Relaxed crystal structures

HgTe (P3221), relaxed in r2SCAN:
{"group": "P3_221", "cell": {"a": 4.675, "c": 10.386}, "sites": [["Hg", "3a", 0.3093, 0, "2/3"], ["Te", "3b", 0.4888, 0, "1/6"]]}
